Relaxed point defects in TiSi11N16 (Pm)

Each is one defect in a periodic cell, named by the atoms that it adds and removes. Nearby atoms may have rearranged, and its site needn't be the most stable one. Unless it was free, the lattice is the bulk crystal's, which may come from another functional.

One interstitial N atom (N49Si33Ti3, charge -3), loosely relaxed in r2SCAN:
85
Lattice="-3.8467 5.8737 6.5985 3.8535 -5.8737 6.6025 7.7003 5.8737 0.004" pbc="T T T"
Si 2.437 1.509 1.219
Si 5.468 4.405 1.527
N 6.353 5.825 1.922
N 6.312 2.944 1.993
N 1.048 -1.479 2.186
N 1.013 1.498 2.198
N 3.845 1.522 2.232
N 3.845 4.401 2.191
Si 0.222 -0.004 2.672
Si 7.921 2.941 2.708
Si 0.176 2.956 2.715
Si 3.637 7.365 3.839
N 5.363 7.471 3.762
Si 3.574 1.52 3.948
Si 3.593 4.388 3.917
Si 3.594 -1.484 3.971
N 2.739 -2.937 4.42
N 0.086 0.028 4.37
N -0.075 2.946 4.428
N 7.668 2.943 4.436
N 2.696 2.96 4.394
N 0.139 5.884 4.38
N 2.879 5.895 4.43
N 2.859 0.015 4.483
N 5.169 -1.597 4.638
N 5.157 1.606 4.608
N 5.138 4.323 4.613
N -2.57 4.261 4.694
Ti 6.067 0.007 4.981
Si -1.749 2.785 5.143
Si 6.056 2.986 5.085
Ti 5.943 6.004 5.084
Si 1.392 0.018 5.454
Si 9.167 0.032 5.509
Si 9.067 2.914 5.51
Si 1.29 2.962 5.482
Si 1.479 5.893 5.454
N 5.064 7.477 6.075
N 1.426 -1.45 6.4
N 9.126 -1.484 6.398
N 1.458 1.48 6.41
N 1.499 4.451 6.426
N 1.435 7.349 6.423
N 9.126 1.469 6.479
N 6.273 -2.93 6.835
N 6.234 2.929 6.808
N -1.058 3.123 6.84
N 6.195 -0.023 6.858
N 6.484 5.761 6.935
N -1.406 5.924 6.946
Si 6.14 7.393 7.526
Si 6.207 1.466 7.718
Si 6.287 -1.466 7.783
Si -1.326 4.438 7.826
Si 6.349 4.36 7.808
Si 1.617 -1.464 8.126
Si 1.535 1.486 8.151
Si 1.607 4.43 8.166
Si 1.611 7.363 8.163
Si 9.277 1.493 8.433
N 2.533 -2.869 8.462
N 2.42 0.016 8.635
N 2.421 2.954 8.6
N 7.551 1.444 8.713
N 4.791 1.486 8.728
N 2.46 5.896 8.666
N 4.875 -1.461 8.796
N -0.057 1.493 8.774
N 4.871 4.387 8.772
N 4.898 7.371 8.825
N 7.734 4.316 8.856
N 0.036 4.494 8.885
Si 4.057 0.007 9.271
Si 4.02 2.944 9.28
Si 4.131 5.895 9.272
Si -0.268 1.489 10.464
Si 7.46 4.362 10.554
N 3.816 2.923 11.018
N 6.596 2.909 10.988
N 4.007 5.872 10.983
N 6.719 5.868 11.058
N 1.314 1.545 11.203
Ti 2.208 -0.051 11.679
Si 2.212 2.908 11.7
Si 5.231 2.929 12.047

One interstitial N atom (N49Si33Ti3, charge +2, atomic moments summing to 0.8 μB), loosely relaxed in r2SCAN:
85
Lattice="-3.8467 5.8737 6.5985 3.8535 -5.8737 6.6025 7.7003 5.8737 0.004" pbc="T T T"
Si 2.47 1.487 1.172
Si 5.63 4.419 1.441
N 6.337 2.945 1.959
N 6.453 5.869 1.982
N 1.072 -1.497 2.171
N 1.068 1.495 2.185
N 3.867 1.592 2.188
N 3.819 4.58 2.191
Si 0.354 -0.008 2.68
Si 0.197 2.911 2.703
Si 7.937 2.935 2.679
Si 3.614 -1.494 3.89
Si 3.618 1.511 3.899
Si 3.605 4.391 4.031
Si 3.602 7.355 4.029
N 2.756 -2.935 4.354
N 0.196 -0.004 4.373
N 2.91 0.012 4.423
N -0.02 2.924 4.418
N 7.698 2.942 4.403
N 2.749 2.953 4.373
N 0.13 5.872 4.362
N 2.867 5.872 4.474
N 5.182 -1.588 4.575
N 5.189 1.601 4.567
N 5.208 4.314 4.555
N 5.198 7.437 4.569
Ti 6.074 0.001 4.937
Si 6.102 2.944 5.046
Ti 6.139 5.878 5.03
Si -1.616 2.934 5.084
Si 9.183 -0.004 5.399
Si 9.105 2.95 5.426
Si 1.515 0.004 5.462
Si 1.375 2.934 5.457
Si 1.423 5.87 5.466
N 1.484 -1.473 6.393
N 9.181 -1.475 6.359
N 1.485 1.469 6.4
N 9.181 1.467 6.356
N 1.452 4.405 6.399
N 1.448 7.344 6.394
N 6.276 -2.938 6.797
N -1.393 2.931 6.803
N 6.268 2.942 6.79
N 6.156 0 6.861
N -1.396 5.881 6.899
N 6.308 5.865 6.899
Si 6.125 -1.498 7.687
Si 6.116 1.5 7.683
Si -1.366 4.388 7.762
Si 6.298 4.39 7.776
Si 6.316 7.353 7.772
Si 9.466 1.436 8.041
Si 1.613 -1.495 8.123
Si 1.609 1.473 8.135
Si 1.613 4.407 8.135
Si 1.626 7.361 8.127
N 7.986 0.007 8.282
N 2.466 -2.962 8.571
N 2.42 -0.015 8.631
N 2.44 2.943 8.584
N 2.442 5.885 8.634
N 4.862 4.387 8.745
N 4.877 7.354 8.741
N 4.82 -1.49 8.768
N 7.655 1.302 8.796
N 0.007 1.473 8.786
N 4.807 1.487 8.756
N 7.703 4.283 8.785
N 0.017 4.414 8.787
Si 4.101 5.879 9.224
Si 4.042 -0.003 9.266
Si 4.02 2.957 9.281
Si -0.232 1.495 10.49
Si 7.473 4.363 10.498
N 4.008 5.872 10.936
N 3.83 2.937 11.005
N 6.594 2.918 10.956
N 6.748 5.861 11.003
N 1.326 -1.597 11.195
N 1.328 1.572 11.19
Ti 2.208 -0.007 11.631
Si 2.229 2.928 11.653
Si 5.223 2.922 12.028

One interstitial N atom (N49Si33Ti3, charge -2, atomic moments summing to 0.7 μB), loosely relaxed in r2SCAN:
85
Lattice="-3.8467 5.8737 6.5985 3.8535 -5.8737 6.6025 7.7003 5.8737 0.004" pbc="T T T"
Si 2.437 1.504 1.213
Si 5.468 4.4 1.528
N 6.342 5.829 1.931
N 6.31 2.938 1.997
N 1.032 -1.483 2.189
N 1.014 1.489 2.201
N 3.844 1.512 2.226
N 3.847 4.404 2.197
Si 0.213 -0.005 2.667
Si 7.913 2.932 2.712
Si 0.182 2.951 2.7
Si 3.602 7.373 3.807
N 5.334 7.462 3.814
Si 3.582 1.52 3.94
Si 3.61 4.399 3.921
Si 3.593 -1.489 3.963
N 2.739 -2.937 4.419
N 0.078 0.015 4.378
N -0.061 2.938 4.42
N 7.67 2.941 4.437
N 2.717 2.966 4.398
N 0.145 5.879 4.373
N 2.858 0.015 4.473
N 2.897 5.904 4.453
N 5.17 -1.592 4.622
N 5.161 1.617 4.6
N 5.164 4.354 4.617
Ti 6.063 0.012 4.981
Si -1.733 2.811 5.06
Si 6.061 2.992 5.083
Ti 5.981 6.019 5.094
Si 1.406 0.01 5.456
Si 9.163 0.027 5.509
Si 9.067 2.912 5.507
Si 1.319 2.957 5.466
Si 1.474 5.891 5.455
N 5.097 7.642 6.137
N 1.424 -1.453 6.402
N 9.128 -1.487 6.4
N 1.447 1.479 6.405
N 1.469 4.438 6.421
N 1.433 7.345 6.421
N 9.128 1.468 6.477
N 6.272 -2.933 6.834
N 6.229 2.933 6.806
N 6.196 -0.028 6.857
N -1.102 3.081 6.862
N 6.437 5.774 6.942
N -1.416 5.914 6.937
Si 6.205 7.364 7.63
Si 6.201 1.464 7.706
Si 6.29 -1.471 7.783
Si -1.361 4.448 7.835
Si 6.335 4.352 7.811
Si 1.612 -1.467 8.129
Si 1.551 1.481 8.148
Si 1.604 4.422 8.161
Si 1.61 7.358 8.16
Si 9.273 1.483 8.393
N 2.516 -2.881 8.485
N 2.422 0.011 8.631
N 2.422 2.948 8.595
N 7.554 1.445 8.699
N 4.797 1.482 8.73
N 2.457 5.888 8.66
N 4.874 -1.467 8.791
N -0.045 1.479 8.787
N 7.725 4.323 8.847
N 4.867 4.381 8.776
N 4.903 7.359 8.841
N 0.023 4.469 8.865
Si 4.06 0.002 9.263
Si 4.019 2.938 9.283
Si 4.123 5.883 9.278
Si -0.264 1.488 10.485
Si 7.458 4.369 10.549
N 3.817 2.92 11.018
N 6.594 2.914 10.985
N 4.003 5.865 10.987
N 6.721 5.867 11.065
N 1.318 1.555 11.201
N 1.302 -1.594 11.26
Ti 2.216 -0.034 11.663
Si 2.214 2.917 11.699
Si 5.228 2.928 12.05

One interstitial Ti atom (N48Si33Ti4, charge +4), loosely relaxed in r2SCAN:
85
Lattice="-3.8467 5.8737 6.5985 3.8535 -5.8737 6.6025 7.7003 5.8737 0.004" pbc="T T T"
Si 2.469 1.499 1.168
Si 5.442 4.432 1.569
N 6.403 2.931 1.837
N 8.631 4.366 1.99
N 1.014 1.481 2.113
N 6.26 5.89 2.085
N 3.864 1.485 2.194
N 3.859 4.368 2.196
Si 0.225 0.02 2.618
Si 0.215 2.935 2.647
Si 7.933 2.929 2.758
Si 3.608 -1.492 3.917
Si 3.621 1.478 3.913
Si 3.617 4.344 3.907
Si 3.573 7.312 3.891
N 2.706 -2.933 4.325
N 0.159 -0.039 4.327
N 2.873 -0.004 4.415
N -0.003 2.915 4.392
N 2.759 2.916 4.381
N 7.69 2.928 4.437
N 2.872 5.831 4.418
N 0.135 5.873 4.379
N 5.165 -1.575 4.607
N 5.209 1.568 4.556
N 5.205 4.281 4.573
N -2.691 4.228 4.871
N 5.009 7.494 4.878
Ti 6.098 -0.007 5.019
Si -1.563 2.925 5.021
Ti 6.091 5.846 5.019
Si 6.08 2.916 5.107
Si 1.477 -0.014 5.441
Si 9.203 0.033 5.433
Si 1.479 5.831 5.438
Si 1.413 2.913 5.455
Si 9.099 2.938 5.473
N 1.477 -1.473 6.409
N 1.43 1.448 6.398
N 9.188 1.467 6.418
N 1.428 4.386 6.402
N 1.616 7.358 6.395
Ti 3.902 8.815 6.492
N 6.367 -2.93 6.8
N -1.551 2.93 6.804
N 6.31 2.914 6.822
N 6.335 -0.006 6.894
N 6.331 5.837 6.88
N -1.362 5.893 6.877
Si 6.309 -1.48 7.772
Si 6.309 1.464 7.78
Si -1.348 4.432 7.774
Si 6.321 4.36 7.775
Si 6.35 7.3 7.774
Si 1.627 -1.475 8.138
Si 1.622 1.456 8.133
Si 9.307 1.486 8.149
Si 1.615 4.373 8.136
Si 1.605 7.298 8.165
N 2.456 2.919 8.569
N 2.447 5.844 8.63
N 4.793 7.369 8.601
N 2.428 -2.938 8.661
N 4.873 -1.486 8.749
N 2.433 -0.013 8.681
N 0.009 1.491 8.787
N 4.89 1.472 8.785
N 7.707 1.491 8.823
N 0.005 4.374 8.796
N 4.894 4.371 8.765
N 7.718 4.37 8.812
Si 4.045 2.922 9.248
Si 4.086 5.835 9.234
Si 4.1 -0.006 9.26
Si -0.235 1.518 10.498
Si 7.433 4.414 10.483
N 4.04 5.887 10.945
N 3.806 2.941 10.988
N 6.737 5.896 11
N 6.644 2.93 11.122
N 1.318 1.582 11.215
Ti 2.214 0.012 11.628
Si 2.212 2.946 11.683
Si 5.127 2.934 12.04
N 5.48 4.386 13

One interstitial Ti atom (N48Si33Ti4, charge +3, atomic moments summing to 0.9 μB), loosely relaxed in r2SCAN:
85
Lattice="-3.8467 5.8737 6.5985 3.8535 -5.8737 6.6025 7.7003 5.8737 0.004" pbc="T T T"
Si 2.466 1.489 1.17
Si 5.442 4.414 1.572
N 6.361 2.929 1.908
N 8.657 4.364 2.046
N 1.013 1.475 2.118
N 6.268 5.88 2.071
N 3.856 1.48 2.2
N 3.851 4.376 2.201
Si 0.23 0.007 2.627
Si 0.219 2.932 2.642
Si 7.915 2.928 2.753
Si 3.607 -1.496 3.919
Si 3.619 1.48 3.916
Si 3.616 4.353 3.912
Si 3.587 7.321 3.885
N 2.721 -2.937 4.348
N 0.153 -0.027 4.337
N 2.875 -0.005 4.422
N 0.02 2.92 4.384
N 2.763 2.921 4.386
N 7.688 2.928 4.443
N 2.876 5.846 4.427
N 0.137 5.869 4.371
N 5.168 -1.577 4.605
N 5.2 1.568 4.573
N 5.196 4.285 4.587
N -2.639 4.231 4.789
N 5.062 7.491 4.793
Ti 6.094 -0.007 5.021
Si -1.543 2.925 5.003
Ti 6.088 5.851 5.023
Si 6.078 2.92 5.105
Si 1.473 -0.012 5.443
Si 9.193 0.015 5.442
Si 1.472 5.847 5.443
Si 1.417 2.92 5.455
Si 9.096 2.934 5.471
N 1.471 -1.472 6.406
N 1.435 1.452 6.399
N 9.182 1.46 6.415
N 1.435 4.393 6.401
N 1.554 7.356 6.4
Ti 3.933 8.816 6.428
N 6.349 -2.935 6.804
N -1.524 2.931 6.795
N 6.303 2.92 6.822
N 6.326 -0.005 6.895
N 6.317 5.849 6.888
N -1.374 5.882 6.882
Si 6.31 -1.481 7.772
Si 6.308 1.468 7.776
Si -1.358 4.42 7.783
Si 6.315 4.368 7.773
Si 6.339 7.314 7.784
Si 1.627 -1.478 8.133
Si 1.62 1.461 8.133
Si 9.312 1.477 8.144
Si 1.615 4.382 8.136
Si 1.602 7.315 8.165
N 2.44 -2.942 8.636
N 2.458 2.924 8.567
N 2.449 5.853 8.629
N 4.872 -1.485 8.744
N 2.436 -0.011 8.666
N 4.821 7.368 8.66
N 0.01 1.489 8.792
N 4.888 1.474 8.779
N 7.707 1.49 8.811
N 0.008 4.373 8.8
N 4.89 4.376 8.766
N 7.716 4.372 8.802
Si 4.091 5.848 9.241
Si 4.098 -0.006 9.256
Si 4.045 2.925 9.25
Si -0.237 1.51 10.504
Si 7.446 4.407 10.476
N 3.803 2.936 10.986
N 4.031 5.877 10.952
N 6.74 5.883 11.014
N 6.639 2.931 11.106
N 1.32 1.576 11.212
Ti 2.22 0.005 11.628
Si 2.21 2.941 11.684
Si 5.125 2.932 12.045
N 5.427 4.381 13.005

One interstitial Si atom (N48Si34Ti3, charge +4), loosely relaxed in r2SCAN:
85
Lattice="-3.8467 5.8737 6.5985 3.8535 -5.8737 6.6025 7.7003 5.8737 0.004" pbc="T T T"
Si 2.464 1.5 1.156
Si 5.407 4.425 1.588
N 6.262 2.966 2
N 1.017 -1.485 2.064
N 1.012 1.493 2.113
N 3.839 1.49 2.211
N 6.25 5.91 2.22
N 3.812 4.437 2.286
Si 0.319 -0.002 2.579
Si 7.869 2.974 2.622
Si 0.173 2.93 2.657
Si 3.631 -1.49 3.923
Si 3.624 1.485 3.927
Si 3.513 7.472 3.922
Si 3.642 4.318 3.989
N 0.241 -0.088 4.317
N 0.204 5.861 4.346
N 2.752 -2.931 4.355
N -0.082 2.829 4.394
N 2.747 2.92 4.444
N 7.738 2.892 4.353
N 2.911 0.001 4.461
N 5.219 1.563 4.55
Ti 6.161 5.888 4.538
N 5.199 -1.566 4.596
N 5.264 4.281 4.573
N 3.067 5.889 4.813
N 4.941 7.502 4.989
Ti 6.085 -0.006 5.07
Si 6.15 2.892 5.053
Si -1.641 3.007 5.125
Si 9.106 2.932 5.443
Si 1.526 -0.028 5.473
Si 9.164 0.025 5.459
Si 1.33 2.892 5.457
Si 1.394 5.848 5.527
N 1.45 -1.483 6.398
N 1.381 1.427 6.412
N 9.155 1.472 6.429
N 1.389 4.365 6.407
Si 4.268 6.599 6.413
N 1.566 7.374 6.413
N 9.144 -1.418 6.452
N 5.971 5.905 6.735
N 6.339 -2.914 6.827
N 6.307 2.923 6.785
N -1.33 2.979 6.815
N 6.318 0.004 6.937
N -1.353 5.899 6.858
Si 6.253 4.378 7.72
Si 6.409 7.394 7.726
Si 6.295 -1.478 7.81
Si 6.301 1.486 7.789
Si -1.337 4.436 7.765
Si 1.591 -1.464 8.132
Si 1.627 1.455 8.144
Si 1.602 4.356 8.13
Si 9.296 1.505 8.152
Si 1.581 7.376 8.172
N 4.725 7.336 8.419
N 2.506 5.866 8.465
N 2.411 -2.928 8.617
N 2.446 -0.008 8.641
N 2.46 2.916 8.58
N 4.849 4.375 8.729
N 7.652 4.459 8.734
N 4.856 -1.498 8.772
N 0 1.451 8.798
N 4.891 1.479 8.792
N 0.024 4.411 8.816
N 7.698 1.495 8.866
Si 4.096 -0.009 9.232
Si 4.048 2.919 9.301
Si 4.076 5.822 9.258
Si -0.231 1.507 10.527
Si 7.43 4.438 10.464
N 4.009 5.911 10.937
N 3.827 2.943 11.031
N 6.532 3.018 10.956
N 6.71 5.906 11.024
N 1.31 -1.569 11.145
N 1.337 1.591 11.199
Ti 2.245 0.018 11.582
Si 2.234 2.949 11.702
Si 5.204 3.004 12.069

One interstitial Si atom (N48Si34Ti3, charge +3, atomic moments summing to 0.7 μB), loosely relaxed in r2SCAN:
85
Lattice="-3.8467 5.8737 6.5985 3.8535 -5.8737 6.6025 7.7003 5.8737 0.004" pbc="T T T"
Si 2.468 1.502 1.151
Si 5.43 4.409 1.578
N 6.28 2.951 2.007
N 1.012 -1.488 2.076
N 1.009 1.504 2.1
N 3.833 1.497 2.21
N 3.826 4.427 2.242
N 6.26 5.903 2.216
Si 0.327 0.005 2.573
Si 0.183 2.939 2.664
Si 7.888 2.958 2.658
Si 3.629 -1.497 3.918
Si 3.621 1.496 3.922
Si 3.604 4.343 3.937
Si 3.5 7.436 3.874
N 0.29 -0.058 4.3
N 0.156 5.86 4.349
N 2.744 -2.934 4.362
N -0.068 2.846 4.403
N 2.736 2.932 4.415
N 7.71 2.931 4.39
N 2.935 0.002 4.466
N 5.193 -1.577 4.595
N 5.199 1.59 4.574
N 5.212 4.308 4.592
N 2.963 5.888 4.632
Ti 6.211 5.862 4.574
N 4.979 7.436 4.888
Ti 6.075 0.002 5.037
Si 6.117 2.919 5.07
Si -1.64 2.969 5.115
Si 1.548 -0.016 5.474
Si 9.175 0.016 5.467
Si 1.347 2.912 5.461
Si 9.099 2.937 5.453
Si 1.386 5.866 5.501
Si 4.307 6.498 6.321
N 1.455 -1.473 6.405
N 9.168 -1.434 6.446
N 1.419 1.444 6.41
N 9.173 1.471 6.428
N 1.416 4.391 6.411
N 1.486 7.359 6.42
N 6.059 5.923 6.744
N 6.329 -2.915 6.815
N 6.288 2.944 6.796
N -1.363 2.957 6.815
N 6.297 0.01 6.911
N -1.378 5.89 6.865
Si 6.259 4.399 7.734
Si 6.297 -1.472 7.785
Si 6.292 1.491 7.769
Si -1.356 4.421 7.763
Si 6.38 7.393 7.773
Si 1.593 -1.46 8.139
Si 1.631 1.468 8.143
Si 9.303 1.502 8.151
Si 1.605 4.386 8.152
Si 1.587 7.357 8.176
N 2.418 -2.925 8.621
N 2.447 -0.002 8.631
N 2.461 2.93 8.58
N 2.445 5.874 8.619
N 4.817 7.348 8.615
N 4.844 4.402 8.731
N 7.656 4.453 8.749
N 4.867 -1.487 8.774
N 0.014 1.456 8.799
N 4.889 1.485 8.789
N 7.697 1.502 8.822
N 0.008 4.395 8.808
Si 4.09 -0.002 9.239
Si 4.049 2.936 9.293
Si 4.072 5.857 9.28
Si -0.229 1.504 10.525
Si 7.43 4.416 10.477
N 3.833 2.95 11.022
N 6.542 2.988 10.959
N 4.014 5.901 10.97
N 6.727 5.895 11.036
N 1.305 -1.606 11.151
N 1.338 1.586 11.199
Ti 2.214 -0.005 11.593
Si 2.239 2.944 11.691
Si 5.206 2.977 12.074

N in place of one Ti atom (N49Si33Ti2, charge +1), loosely relaxed in r2SCAN:
84
Lattice="-3.8467 5.8737 6.5985 3.8535 -5.8737 6.6025 7.7003 5.8737 0.004" pbc="T T T"
Si 2.417 1.466 1.186
Si 5.466 4.396 1.516
N 6.295 2.934 1.984
N 6.286 5.87 1.958
N 0.991 -1.461 2.211
N 0.997 1.453 2.221
N 3.817 1.479 2.216
N 3.886 4.397 2.25
Si 0.137 -0.004 2.691
Si 0.205 2.941 2.675
Si 7.9 2.923 2.658
Si 3.573 -1.472 3.933
Si 3.592 1.538 3.93
Si 3.694 4.469 3.971
Si 3.695 7.284 3.975
N 2.76 -2.951 4.384
N 2.751 0.037 4.428
N 0.047 2.911 4.409
N 7.711 2.935 4.39
N 0.12 5.874 4.363
N 2.847 3.023 4.468
N -2.474 4.121 4.51
N 2.877 5.877 4.494
N 7.546 5.867 4.48
N 5.159 -1.523 4.627
N 5.186 1.702 4.589
N 5.367 4.606 4.72
N 5.381 7.128 4.707
Ti 6.095 0.066 5.019
Si -1.529 2.82 5.087
Si 6.148 3.034 5.097
N 6.096 5.867 5.108
Si 9.19 -0.018 5.44
Si 9.092 2.926 5.444
Si 1.34 0.013 5.489
Si 1.424 2.97 5.47
Si 1.432 5.88 5.469
N 1.422 -1.472 6.393
N 9.149 -1.485 6.389
N 1.424 1.487 6.406
N 9.15 1.457 6.388
N 1.422 4.425 6.424
N 1.418 7.338 6.416
N 6.33 5.878 6.635
N 6.277 -2.942 6.83
N 6.332 2.923 6.81
N -1.42 2.956 6.806
N 6.337 0.005 6.91
N -1.464 5.868 6.873
Si 6.309 4.393 7.692
Si 6.302 7.361 7.697
Si 6.328 -1.483 7.804
Si 6.34 1.479 7.811
Si -1.427 4.41 7.792
Si 1.607 -1.474 8.129
Si 1.601 1.475 8.14
Si 9.327 1.471 8.117
Si 1.581 4.41 8.158
Si 1.581 7.349 8.152
N 2.464 -2.936 8.569
N 2.441 -0.001 8.624
N 2.438 2.943 8.584
N 4.871 4.411 8.682
N 2.421 5.879 8.651
N 4.867 7.336 8.687
N 4.879 -1.477 8.768
N -0.032 1.433 8.758
N 4.874 1.49 8.752
N -0.027 4.4 8.817
N 7.673 4.425 8.761
N 7.748 1.49 8.857
Si 4.092 0.006 9.248
Si 4.084 5.873 9.223
Si 4.051 2.95 9.255
Si -0.228 1.481 10.492
Si 7.489 4.317 10.492
N 4.023 5.879 10.937
N 6.685 2.863 11.04
N 3.851 2.965 10.991
N 6.796 5.83 11.059
N 1.356 1.583 11.155
Ti 2.187 -0.062 11.589
Si 2.235 2.958 11.681
Si 5.246 2.915 12.046

N in place of one Ti atom (N49Si33Ti2, charge -1), loosely relaxed in r2SCAN:
84
Lattice="-3.8467 5.8737 6.5985 3.8535 -5.8737 6.6025 7.7003 5.8737 0.004" pbc="T T T"
Si 2.452 1.468 1.15
Si 5.476 4.417 1.542
N 0.989 1.496 2.047
N 6.291 2.936 1.981
N 6.321 5.874 1.975
N 0.992 -1.511 2.05
N 3.836 1.477 2.201
N 3.877 4.401 2.253
Si 0.264 -0.006 2.66
Si 0.199 2.915 2.652
Si 7.897 2.955 2.673
Si 3.664 -1.486 3.929
Si 3.658 1.549 3.926
Si 3.627 4.442 3.982
Si 3.621 7.293 3.979
N 0.384 -0.007 4.267
N 2.777 -2.934 4.385
N -0.012 2.886 4.387
N 2.772 2.974 4.401
N 7.701 2.998 4.406
N 0.092 5.854 4.353
N 2.783 5.867 4.427
N 5.246 -1.584 4.581
N 3.096 0.032 4.561
N 5.23 1.79 4.56
N -2.526 4.094 4.553
N 5.145 7.142 4.84
N 5.153 4.599 4.852
Ti 6.012 0.091 5.032
Si -1.594 2.738 5.086
Si 6.129 3.136 5.112
N 5.797 5.871 5.252
Si 1.516 0.006 5.405
Si 1.378 2.908 5.442
Si 9.095 2.969 5.446
Si 9.152 -0.004 5.455
Si 1.399 5.859 5.458
N 1.505 -1.459 6.407
N 9.134 -1.478 6.404
N 1.489 1.463 6.407
N 9.139 1.476 6.395
N 1.422 4.391 6.399
N 1.426 7.327 6.407
N 6.34 -2.93 6.811
N -1.373 2.897 6.799
N 6.315 2.956 6.833
N -1.39 5.85 6.849
N 6.084 5.87 6.782
N 6.307 0.016 6.91
Si -1.394 4.366 7.75
Si 6.256 4.423 7.742
Si 6.261 7.322 7.738
Si 6.332 -1.481 7.797
Si 6.329 1.5 7.806
Si 1.594 -1.478 8.129
Si 1.591 1.46 8.128
Si 9.327 1.458 8.139
Si 1.595 4.391 8.135
Si 1.595 7.348 8.143
N 2.434 -2.941 8.598
N 2.434 2.928 8.593
N 2.428 5.87 8.625
N 4.864 -1.486 8.742
N 2.423 -0.009 8.65
N 4.858 1.478 8.744
N -0.035 1.429 8.772
N -0.006 4.382 8.801
N 4.847 4.389 8.772
N 7.662 4.429 8.774
N 4.854 7.352 8.773
N 7.728 1.485 8.856
Si 4.081 -0.009 9.243
Si 4.038 2.928 9.278
Si 4.066 5.875 9.264
Si -0.237 1.479 10.501
Si 7.456 4.321 10.497
N 3.852 2.907 11.002
N 6.61 2.886 11
N 3.961 5.883 10.979
N 6.753 5.838 11.061
N 1.34 1.551 11.192
Ti 2.167 -0.105 11.587
Si 2.26 2.918 11.681
Si 5.23 2.919 12.054

N in place of one Ti atom (N49Si33Ti2, charge -3), loosely relaxed in r2SCAN:
84
Lattice="-3.8467 5.8737 6.5985 3.8535 -5.8737 6.6025 7.7003 5.8737 0.004" pbc="T T T"
Si 2.447 1.474 1.177
Si 5.484 4.425 1.528
N 6.337 5.872 1.926
N 6.309 2.947 1.972
N 1.005 -1.493 2.096
N 1.001 1.496 2.105
N 3.851 1.487 2.197
N 3.909 4.39 2.279
Si 0.223 0.001 2.703
Si 0.192 2.932 2.663
Si 7.92 2.941 2.658
Si 3.633 -1.466 3.914
Si 3.641 1.536 3.922
Si 3.7 4.459 4.035
Si 3.721 7.358 3.955
N 0.206 -0.017 4.317
N 0.141 5.888 4.338
N 2.766 -2.921 4.36
N 7.71 2.938 4.384
N 0.001 2.972 4.383
N 2.786 2.975 4.395
N 2.849 5.903 4.416
N 2.981 0.034 4.499
N 5.238 1.677 4.531
N 5.235 7.411 4.529
N 5.211 -1.575 4.588
Ti 6.063 0.049 5.025
Si -1.629 2.824 5.029
N 5.176 4.443 4.966
Si 6.138 3.024 5.116
Si 1.412 0.006 5.387
Si 9.174 0.014 5.44
Si 1.381 2.944 5.422
Si 9.094 2.961 5.44
Si 1.467 5.88 5.426
N 5.048 5.099 6.292
N 1.496 -1.459 6.384
N 9.137 -1.464 6.391
N 1.48 1.482 6.378
N 9.166 1.48 6.39
N 1.449 4.418 6.392
N 1.448 7.345 6.393
N 6.331 -2.931 6.826
N 6.383 2.853 6.812
N -1.385 2.957 6.778
N 6.349 5.879 6.787
N 6.311 -0.029 6.907
N -1.395 5.878 6.88
Si 6.192 4.4 7.629
Si 6.291 7.336 7.668
Si 6.356 -1.49 7.827
Si 6.338 1.459 7.795
Si -1.4 4.387 7.751
Si 1.571 -1.478 8.115
Si 1.603 1.473 8.099
Si 1.613 4.404 8.124
Si 1.609 7.358 8.13
Si 9.316 1.465 8.16
N 2.458 -2.925 8.549
N 2.432 0.001 8.617
N 2.453 2.937 8.577
N 2.439 5.881 8.623
N 4.877 -1.484 8.739
N -0.014 1.468 8.747
N 4.855 1.477 8.729
N 7.656 4.38 8.745
N 4.867 7.347 8.711
N 7.711 1.448 8.808
N 0.007 4.401 8.79
N 4.89 4.38 8.836
Si 4.087 -0.008 9.232
Si 4.098 5.869 9.238
Si 4.058 2.937 9.28
Si -0.24 1.498 10.468
Si 7.46 4.353 10.456
N 3.833 2.914 11.01
N 6.598 2.928 10.972
N 3.988 5.89 10.959
N 6.737 5.873 11.015
N 1.332 -1.591 11.17
N 1.322 1.586 11.188
Ti 2.216 -0.03 11.604
Si 2.242 2.935 11.692
Si 5.247 2.939 12.03
